Relaxed structures from a DFT study of Si on Ta's site at the 1/2⟨111⟩ screw dislocation in Ta (Im-3m)

They can include metastable forms and reference structures, such as a clean host or a free molecule. Learned potentials proposed many of the starting structures, and made any amorphous part.

The defect in the dipole's cell (SiTa404), relaxed in PBEsol with the first 222 atoms held:
405
Lattice="20.1175 -20.9409 1.3583 20.1175 20.9409 -1.3583 0 0 8.5265" pbc="T T T"
Ta 20.804 17.443 -1.094
Ta 27.516 10.471 -0.531
Ta 15.443 8.143 -0.408
Ta 23.479 8.151 -0.363
Ta 15.443 12.799 -0.393
Ta 23.48 12.792 -0.355
Ta 19.458 5.823 -0.274
Ta 19.456 10.471 -0.34
Ta 23.482 3.508 -0.218
Ta 19.46 15.12 -0.248
Ta 19.476 1.164 -0.065
Ta 19.476 19.778 -0.01
Ta 10.098 3.543 0.249
Ta 4.705 -1.177 0.336
Ta 30.21 1.193 0.26
Ta 30.211 5.833 0.265
Ta 36.921 -1.159 0.41
Ta 11.452 -3.509 0.509
Ta 14.115 5.815 0.529
Ta 26.17 8.152 0.489
Ta 14.104 10.471 0.475
Ta 26.17 12.791 0.496
Ta 26.166 3.521 0.641
Ta 18.118 8.146 0.607
Ta 22.138 10.472 0.596
Ta 18.118 12.797 0.62
Ta 8.746 1.156 0.714
Ta 32.955 1.214 0.72
Ta 22.137 5.828 0.661
Ta 22.138 15.115 0.682
Ta 31.557 -5.825 0.795
Ta 18.129 3.491 0.756
Ta 18.13 17.451 0.797
Ta 7.401 -5.836 0.891
Ta 14.124 1.143 0.868
Ta 22.152 1.173 0.875
Ta 3.366 -3.504 1.169
Ta 35.57 -3.484 1.158
Ta 7.351 -1.213 1.179
Ta 31.56 -1.156 1.185
Ta 28.863 8.154 1.301
Ta 28.854 3.51 1.389
Ta 12.771 8.145 1.365
Ta 12.771 12.797 1.38
Ta 12.771 3.489 1.484
Ta 24.823 5.833 1.543
Ta 16.779 10.472 1.513
Ta 24.824 10.471 1.48
Ta 10.095 -5.832 1.634
Ta 30.208 -3.543 1.65
Ta 10.096 -1.192 1.639
Ta 16.785 5.818 1.579
Ta 20.797 8.15 1.568
Ta 20.796 12.794 1.581
Ta 16.786 15.125 1.607
Ta 24.825 15.109 1.56
Ta 20.803 3.499 1.711
Ta 20.804 17.443 1.748
Ta 16.803 1.158 1.829
Ta 24.821 1.179 1.782
Ta 34.231 -5.815 1.916
Ta 6.049 -3.521 2.023
Ta 31.567 3.509 1.977
Ta 12.84 -1.213 2.105
Ta 28.862 -1.151 2.151
Ta 11.442 5.825 2.249
Ta 2.035 -1.172 2.281
Ta 34.24 -1.143 2.297
Ta 27.516 10.471 2.311
Ta 27.517 5.838 2.362
Ta 15.443 8.143 2.435
Ta 15.443 12.799 2.449
Ta 23.479 8.151 2.48
Ta 19.456 10.471 2.502
Ta 23.48 12.792 2.488
Ta 11.444 1.152 2.59
Ta 27.466 1.213 2.636
Ta 15.453 3.483 2.594
Ta 23.482 3.508 2.624
Ta 19.458 5.823 2.568
Ta 19.46 15.12 2.594
Ta 8.746 -8.153 2.663
Ta 8.739 -3.509 2.764
Ta 19.476 1.164 2.777
Ta 19.476 19.778 2.833
Ta 32.885 -3.49 2.888
Ta 30.21 1.193 3.102
Ta 10.098 3.543 3.091
Ta 30.211 5.833 3.107
Ta 4.705 -1.177 3.178
Ta 36.921 -1.159 3.252
Ta 26.17 8.152 3.331
Ta 14.104 10.471 3.317
Ta 26.17 12.791 3.339
Ta 11.452 -3.509 3.352
Ta 14.115 5.815 3.371
Ta 18.118 8.146 3.449
Ta 22.138 10.472 3.438
Ta 26.166 3.521 3.483
Ta 22.137 5.828 3.503
Ta 18.118 12.796 3.462
Ta 22.138 15.115 3.524
Ta 31.557 -5.825 3.637
Ta 8.746 1.156 3.556
Ta 32.955 1.214 3.562
Ta 18.129 3.491 3.598
Ta 18.13 17.451 3.639
Ta 7.401 -5.836 3.733
Ta 14.124 1.143 3.71
Ta 22.152 1.173 3.717
Ta 3.366 -3.504 4.011
Ta 35.569 -3.484 4
Ta 7.351 -1.213 4.021
Ta 31.56 -1.156 4.027
Ta 28.863 8.154 4.143
Ta 28.854 3.51 4.232
Ta 12.771 8.145 4.207
Ta 12.771 12.797 4.222
Ta 12.771 3.489 4.326
Ta 24.824 10.471 4.322
Ta 16.785 5.818 4.422
Ta 24.823 5.833 4.386
Ta 20.797 8.15 4.41
Ta 16.779 10.472 4.355
Ta 20.796 12.794 4.423
Ta 16.786 15.125 4.449
Ta 24.825 15.109 4.402
Ta 10.095 -5.832 4.476
Ta 30.208 -3.543 4.492
Ta 10.096 -1.192 4.481
Ta 24.821 1.179 4.624
Ta 20.803 3.499 4.553
Ta 20.804 17.443 4.59
Ta 16.803 1.158 4.671
Ta 34.231 -5.815 4.759
Ta 31.567 3.509 4.819
Ta 6.049 -3.521 4.865
Ta 12.84 -1.213 4.947
Ta 28.862 -1.152 4.993
Ta 2.035 -1.172 5.123
Ta 34.24 -1.143 5.139
Ta 11.441 5.825 5.091
Ta 27.517 5.837 5.204
Ta 27.516 10.471 5.153
Ta 15.443 8.143 5.277
Ta 23.479 8.151 5.322
Ta 19.456 10.471 5.344
Ta 15.443 12.799 5.292
Ta 23.48 12.792 5.33
Ta 11.444 1.152 5.432
Ta 15.453 3.483 5.436
Ta 19.458 5.823 5.41
Ta 19.46 15.12 5.436
Ta 8.746 -8.153 5.505
Ta 27.466 1.213 5.478
Ta 23.482 3.508 5.466
Ta 8.739 -3.509 5.606
Ta 19.476 1.164 5.619
Ta 32.885 -3.489 5.73
Ta 19.476 19.778 5.675
Ta 30.21 1.193 5.944
Ta 10.098 3.543 5.934
Ta 30.211 5.833 5.949
Ta 4.705 -1.177 6.02
Ta 36.921 -1.159 6.094
Ta 11.452 -3.509 6.194
Ta 14.115 5.815 6.213
Ta 26.17 8.152 6.173
Ta 14.104 10.471 6.159
Ta 26.17 12.791 6.181
Ta 26.166 3.521 6.325
Ta 22.137 5.828 6.345
Ta 18.118 8.146 6.291
Ta 22.138 10.472 6.28
Ta 18.118 12.796 6.304
Ta 8.746 1.156 6.398
Ta 32.955 1.214 6.405
Ta 18.129 3.491 6.441
Ta 22.138 15.115 6.365
Ta 31.557 -5.825 6.479
Ta 18.13 17.451 6.481
Ta 7.401 -5.836 6.575
Ta 14.124 1.143 6.553
Ta 22.152 1.173 6.559
Ta 35.569 -3.484 6.842
Ta 3.366 -3.504 6.854
Ta 7.351 -1.213 6.863
Ta 31.56 -1.156 6.869
Ta 12.771 8.145 7.049
Ta 28.863 8.154 6.985
Ta 28.854 3.51 7.073
Ta 12.771 12.797 7.063
Ta 12.771 3.489 7.168
Ta 24.823 5.833 7.227
Ta 16.779 10.472 7.197
Ta 24.824 10.471 7.163
Ta 24.825 15.109 7.244
Ta 10.095 -5.832 7.318
Ta 30.208 -3.543 7.334
Ta 10.096 -1.192 7.323
Ta 16.785 5.818 7.263
Ta 20.797 8.15 7.252
Ta 20.796 12.794 7.264
Ta 16.786 15.125 7.291
Ta 20.803 3.499 7.395
Ta 16.803 1.158 7.513
Ta 24.821 1.179 7.466
Ta 34.231 -5.815 7.6
Ta 6.049 -3.521 7.707
Ta 31.567 3.509 7.661
Ta 12.839 -1.213 7.789
Ta 28.862 -1.152 7.835
Ta 11.442 5.825 7.933
Ta 2.035 -1.172 7.965
Ta 34.24 -1.143 7.981
Ta 27.517 5.838 8.046
Ta 8.746 -8.153 8.347
Ta 11.444 1.152 8.274
Ta 27.466 1.213 8.32
Ta 15.453 3.483 8.277
Ta 8.739 -3.509 8.448
Ta 32.885 -3.489 8.572
Ta 11.431 10.471 -0.602
Ta 34.258 3.522 -0.125
Ta 6.071 5.822 -0.013
Ta 15.485 -1.179 0.116
Ta 10.092 8.146 0.263
Ta 27.534 -3.49 0.416
Ta 27.526 -8.146 0.534
Ta 11.443 -8.153 0.599
Ta 4.734 3.49 0.743
Ta 18.155 -1.173 1.024
Ta 26.182 -1.143 1.031
Ta 32.907 5.839 1.008
Ta 22.173 -3.497 1.145
Ta 8.746 5.827 1.104
Ta 18.165 -15.115 1.207
Ta 18.167 -5.826 1.229
Ta 22.176 -12.784 1.272
Ta 18.18 -10.471 1.301
Ta 22.177 -8.156 1.287
Ta 14.142 -3.522 1.257
Ta 14.141 -12.79 1.405
Ta 26.202 -10.47 1.421
Ta 14.142 -8.151 1.413
Ta 26.187 -5.821 1.374
Ta 3.384 1.161 1.489
Ta 10.095 -10.47 1.63
Ta 30.21 -8.146 1.637
Ta 35.602 1.181 1.562
Ta 20.829 -19.773 1.907
Ta 7.42 3.491 1.854
Ta 20.829 -1.167 1.964
Ta 16.823 -17.435 2.084
Ta 20.846 -15.105 2.145
Ta 16.825 -3.508 2.115
Ta 31.561 8.155 2.079
Ta 20.848 -5.836 2.174
Ta 24.85 -3.487 2.15
Ta 11.428 10.471 2.241
Ta 16.836 -12.78 2.256
Ta 24.845 -12.788 2.299
Ta 20.844 -10.471 2.264
Ta 16.838 -8.163 2.267
Ta 24.845 -8.152 2.315
Ta 12.796 -10.47 2.431
Ta 12.792 -5.839 2.379
Ta 6.065 1.145 2.444
Ta 28.872 -10.471 2.501
Ta 28.861 -5.826 2.493
Ta 38.273 1.174 2.458
Ta 34.258 3.524 2.717
Ta 6.072 5.82 2.827
Ta 23.502 -1.158 2.913
Ta 19.502 -17.434 2.99
Ta 19.503 -3.507 3.028
Ta 15.486 -1.181 2.959
Ta 23.52 -15.125 3.132
Ta 10.093 8.146 3.105
Ta 15.487 -15.103 3.178
Ta 19.51 -12.79 3.156
Ta 23.499 -10.47 3.244
Ta 19.512 -8.155 3.172
Ta 15.489 -5.838 3.196
Ta 23.522 -5.816 3.161
Ta 15.483 -10.47 3.266
Ta 27.534 -3.49 3.258
Ta 27.527 -12.793 3.363
Ta 11.444 -8.154 3.441
Ta 27.527 -8.148 3.378
Ta 4.734 3.491 3.587
Ta 32.907 5.838 3.85
Ta 22.173 -17.444 3.944
Ta 18.156 -1.174 3.866
Ta 26.181 -1.144 3.873
Ta 8.747 5.827 3.948
Ta 22.175 -3.496 3.987
Ta 18.175 -15.1 4.059
Ta 22.177 -12.787 4.119
Ta 22.179 -8.154 4.135
Ta 18.176 -5.842 4.081
Ta 14.143 -3.523 4.1
Ta 14.142 -12.788 4.246
Ta 18.2 -10.471 4.152
Ta 26.188 -5.819 4.214
Ta 26.182 -10.471 4.271
Ta 14.142 -8.153 4.254
Ta 3.384 1.162 4.331
Ta 35.601 1.179 4.404
Ta 10.095 -10.47 4.471
Ta 30.21 -8.145 4.478
Ta 20.83 -19.774 4.749
Ta 7.42 3.492 4.696
Ta 20.829 -1.167 4.806
Ta 16.827 -17.43 4.924
Ta 31.562 8.154 4.92
Ta 20.846 -15.107 4.984
Ta 20.847 -5.834 5.014
Ta 16.828 -3.513 4.955
Ta 24.851 -3.488 4.995
Ta 16.838 -12.783 5.095
Ta 24.855 -12.794 5.137
Si 20.893 -10.471 5.079
Ta 16.839 -8.159 5.104
Ta 11.429 10.471 5.084
Ta 24.855 -8.147 5.152
Ta 12.791 -5.838 5.222
Ta 12.797 -10.47 5.277
Ta 28.869 -10.471 5.339
Ta 28.862 -5.827 5.336
Ta 6.064 1.145 5.287
Ta 38.271 1.174 5.3
Ta 34.258 3.522 5.559
Ta 6.069 5.82 5.669
Ta 19.503 -17.435 5.832
Ta 15.485 -1.18 5.801
Ta 23.501 -1.159 5.754
Ta 19.504 -3.506 5.87
Ta 10.093 8.146 5.947
Ta 15.486 -15.103 6.019
Ta 23.511 -15.108 5.974
Ta 19.52 -12.77 5.993
Ta 19.521 -8.173 6.009
Ta 15.487 -5.839 6.037
Ta 23.512 -5.832 6.003
Ta 15.498 -10.47 6.102
Ta 23.521 -10.471 6.078
Ta 27.534 -3.491 6.101
Ta 27.53 -12.795 6.205
Ta 27.529 -8.146 6.219
Ta 11.445 -8.153 6.283
Ta 4.736 3.487 6.426
Ta 18.154 -1.174 6.707
Ta 26.181 -1.144 6.716
Ta 32.908 5.838 6.692
Ta 22.174 -17.442 6.785
Ta 22.176 -3.498 6.828
Ta 8.746 5.827 6.79
Ta 18.169 -15.113 6.897
Ta 18.17 -5.828 6.92
Ta 14.142 -3.521 6.941
Ta 22.179 -12.78 6.954
Ta 18.172 -10.471 6.989
Ta 22.182 -8.158 6.97
Ta 14.142 -12.786 7.088
Ta 26.205 -10.47 7.115
Ta 14.142 -8.155 7.096
Ta 26.185 -5.819 7.056
Ta 3.385 1.161 7.173
Ta 35.602 1.178 7.245
Ta 10.097 -10.47 7.313
Ta 30.21 -8.145 7.32
Ta 7.42 3.492 7.539
Ta 20.829 -19.773 7.592
Ta 20.829 -1.167 7.649
Ta 16.826 -17.431 7.769
Ta 20.844 -15.099 7.823
Ta 16.826 -3.512 7.8
Ta 24.852 -3.484 7.834
Ta 31.561 8.154 7.763
Ta 16.839 -12.786 7.933
Ta 20.846 -10.469 7.897
Ta 16.84 -8.156 7.943
Ta 20.845 -5.841 7.852
Ta 24.848 -12.789 7.975
Ta 24.849 -8.151 7.991
Ta 12.79 -10.47 8.117
Ta 12.792 -5.839 8.063
Ta 6.065 1.144 8.128
Ta 38.272 1.173 8.143
Ta 28.871 -10.471 8.183
Ta 28.861 -5.827 8.178
Ta 23.502 -1.159 8.596
Ta 19.505 -17.436 8.673
Ta 19.506 -3.505 8.71
Ta 23.52 -15.124 8.824
Ta 19.513 -12.779 8.843
Ta 15.485 -15.102 8.861
Ta 23.51 -10.47 8.924
Ta 19.513 -8.163 8.859
Ta 15.486 -5.839 8.879
Ta 23.521 -5.816 8.853
Ta 27.525 -12.795 9.047
Ta 15.478 -10.471 8.955
Ta 22.172 -17.442 9.628

The defect in the perfect supercell (SiTa215), relaxed in PBEsol with the first 36 atoms held:
216
Lattice="21.4369 0 -0.9474 12.0583 20.8855 0 0 0 8.5265" pbc="T T T"
Ta 8.039 9.283 0
Ta 12.058 11.603 0
Ta 24.117 13.924 0
Ta 20.097 16.244 0
Ta 10.719 9.283 0.947
Ta 6.699 11.603 0.947
Ta 18.757 13.924 0.947
Ta 22.777 16.244 0.947
Ta 9.379 6.962 1.895
Ta 9.379 11.603 1.895
Ta 21.437 13.924 1.895
Ta 21.437 18.565 1.895
Ta 8.039 9.283 2.842
Ta 12.058 11.603 2.842
Ta 24.117 13.924 2.842
Ta 20.097 16.244 2.842
Ta 10.719 9.283 3.79
Ta 6.699 11.603 3.79
Ta 18.757 13.924 3.79
Ta 22.777 16.244 3.79
Ta 9.379 6.962 4.737
Ta 9.379 11.603 4.737
Ta 21.437 13.924 4.737
Ta 21.437 18.565 4.737
Ta 8.039 9.283 5.684
Ta 12.058 11.603 5.684
Ta 24.117 13.924 5.684
Ta 20.097 16.244 5.684
Ta 10.719 9.283 6.632
Ta 6.699 11.603 6.632
Ta 18.757 13.924 6.632
Ta 22.777 16.244 6.632
Ta 9.379 6.962 7.579
Ta 9.379 11.603 7.579
Ta 21.437 13.924 7.579
Ta 21.437 18.565 7.579
Ta 21.431 0.019 -0.945
Ta 8.038 0.001 -0.001
Ta 16.086 0.008 0
Ta 4.003 2.319 0
Ta 12.066 2.321 0.005
Si 20.095 2.319 0.002
Ta 8.037 4.64 -0.001
Ta 16.085 4.637 -0.001
Ta 24.109 4.633 -0.001
Ta 20.098 6.949 -0.001
Ta 4.015 6.957 0
Ta 12.059 6.961 0
Ta 16.082 9.278 -0.005
Ta 24.114 9.277 0.004
Ta 20.098 11.598 -0.001
Ta 8.04 13.926 0
Ta 16.077 13.923 -0.001
Ta 28.139 16.25 -0.004
Ta 12.057 16.251 0.001
Ta 16.074 18.569 0
Ta 24.119 18.567 0
Ta 32.156 18.578 0
Ta 2.672 0.004 0.947
Ta 10.72 0.001 0.948
Ta 6.692 2.32 0.942
Ta 14.755 2.323 0.947
Ta 22.76 2.316 0.941
Ta 10.719 4.64 0.948
Ta 18.763 4.622 0.944
Ta 22.768 6.945 0.944
Ta 6.696 6.96 0.948
Ta 14.742 6.958 0.947
Ta 18.759 9.276 0.946
Ta 14.738 11.603 0.948
Ta 22.776 11.601 0.948
Ta 10.717 13.929 0.948
Ta 26.796 13.924 0.948
Ta 30.816 16.252 0.948
Ta 18.756 18.566 0.947
Ta 26.801 18.57 0.947
Ta 18.759 0.013 0.951
Ta 14.734 16.249 0.952
Ta 5.355 0 1.893
Ta 13.404 0.003 1.896
Ta 21.427 0.01 1.89
Ta 9.378 2.321 1.895
Ta 17.429 2.32 1.895
Ta 5.354 4.639 1.893
Ta 13.403 4.64 1.896
Ta 21.429 4.627 1.884
Ta 17.419 6.962 1.894
Ta 25.45 6.956 1.894
Ta 5.358 9.28 1.895
Ta 13.399 9.283 1.893
Ta 21.437 9.273 1.893
Ta 17.417 11.602 1.892
Ta 25.456 11.601 1.895
Ta 13.396 13.925 1.896
Ta 17.416 16.246 1.896
Ta 25.457 16.244 1.893
Ta 13.389 18.58 1.892
Ta 29.475 18.565 1.897
Ta 8.039 0 2.841
Ta 16.091 0.006 2.84
Ta 4.021 2.32 2.839
Ta 12.059 2.322 2.842
Ta 20.096 2.322 2.818
Ta 8.039 4.641 2.841
Ta 16.092 4.635 2.839
Ta 24.103 4.631 2.837
Ta 20.097 6.946 2.838
Ta 12.06 6.962 2.842
Ta 16.08 9.278 2.84
Ta 24.116 9.281 2.844
Ta 20.097 11.6 2.842
Ta 8.038 13.925 2.841
Ta 16.076 13.927 2.842
Ta 12.056 16.253 2.842
Ta 28.138 16.25 2.84
Ta 16.072 18.569 2.841
Ta 24.119 18.566 2.842
Ta 32.152 18.582 2.841
Ta 2.665 0.008 3.784
Ta 10.72 0.001 3.79
Ta 18.762 0.013 3.798
Ta 6.695 2.32 3.789
Ta 14.737 2.32 3.799
Ta 22.763 2.318 3.791
Ta 10.719 4.641 3.789
Ta 18.765 4.63 3.792
Ta 6.696 6.96 3.79
Ta 14.741 6.956 3.788
Ta 22.779 6.964 3.795
Ta 18.761 9.276 3.786
Ta 14.738 11.605 3.789
Ta 22.776 11.601 3.79
Ta 10.718 13.928 3.79
Ta 26.797 13.924 3.789
Ta 14.737 16.247 3.791
Ta 18.755 18.566 3.79
Ta 26.799 18.571 3.789
Ta 5.353 0 4.735
Ta 13.406 0.002 4.739
Ta 21.43 0.012 4.733
Ta 9.379 2.321 4.737
Ta 17.431 2.323 4.735
Ta 5.352 4.64 4.734
Ta 13.405 4.641 4.739
Ta 21.433 4.628 4.729
Ta 17.418 6.963 4.728
Ta 5.358 9.281 4.737
Ta 13.399 9.282 4.737
Ta 21.436 9.276 4.737
Ta 17.419 11.6 4.736
Ta 25.456 11.602 4.738
Ta 13.397 13.927 4.738
Ta 17.417 16.244 4.737
Ta 25.458 16.245 4.737
Ta 9.38 16.251 4.737
Ta 13.398 18.564 4.746
Ta 29.474 18.563 4.731
Ta 8.039 0 5.684
Ta 16.092 0.01 5.689
Ta 4.021 2.321 5.674
Ta 12.063 2.322 5.685
Ta 20.098 2.319 5.71
Ta 8.038 4.641 5.684
Ta 16.092 4.633 5.689
Ta 24.103 4.635 5.686
Ta 20.102 6.945 5.685
Ta 4.017 6.956 5.685
Ta 12.061 6.961 5.684
Ta 16.079 9.279 5.683
Ta 24.114 9.277 5.686
Ta 20.098 11.599 5.684
Ta 8.04 13.926 5.684
Ta 16.078 13.921 5.684
Ta 28.137 16.246 5.683
Ta 12.055 16.251 5.687
Ta 16.076 18.571 5.685
Ta 24.119 18.567 5.684
Ta 32.156 18.581 5.689
Ta 2.666 0.006 6.634
Ta 10.719 0.001 6.632
Ta 18.765 0.014 6.643
Ta 6.699 2.32 6.631
Ta 14.737 2.322 6.634
Ta 22.768 2.322 6.629
Ta 10.718 4.642 6.632
Ta 18.767 4.632 6.636
Ta 6.697 6.961 6.632
Ta 14.744 6.958 6.632
Ta 22.778 6.962 6.629
Ta 18.76 9.274 6.631
Ta 14.739 11.6 6.631
Ta 22.778 11.602 6.633
Ta 10.719 13.928 6.632
Ta 26.797 13.926 6.632
Ta 14.736 16.249 6.634
Ta 30.816 16.254 6.633
Ta 18.756 18.565 6.631
Ta 26.803 18.571 6.632
Ta 5.354 0.002 7.578
Ta 13.404 0.003 7.581
Ta 9.38 2.321 7.579
Ta 17.434 2.326 7.583
Ta 5.353 4.638 7.578
Ta 13.403 4.641 7.581
Ta 21.435 4.625 7.576
Ta 17.427 6.947 7.581
Ta 5.359 9.283 7.581
Ta 13.4 9.281 7.577
Ta 21.437 9.275 7.578
Ta 17.42 11.601 7.578
Ta 25.457 11.603 7.578
Ta 13.399 13.924 7.581
Ta 17.416 16.244 7.581
Ta 25.458 16.247 7.578
Ta 13.397 18.565 7.58
Ta 29.484 18.582 7.582
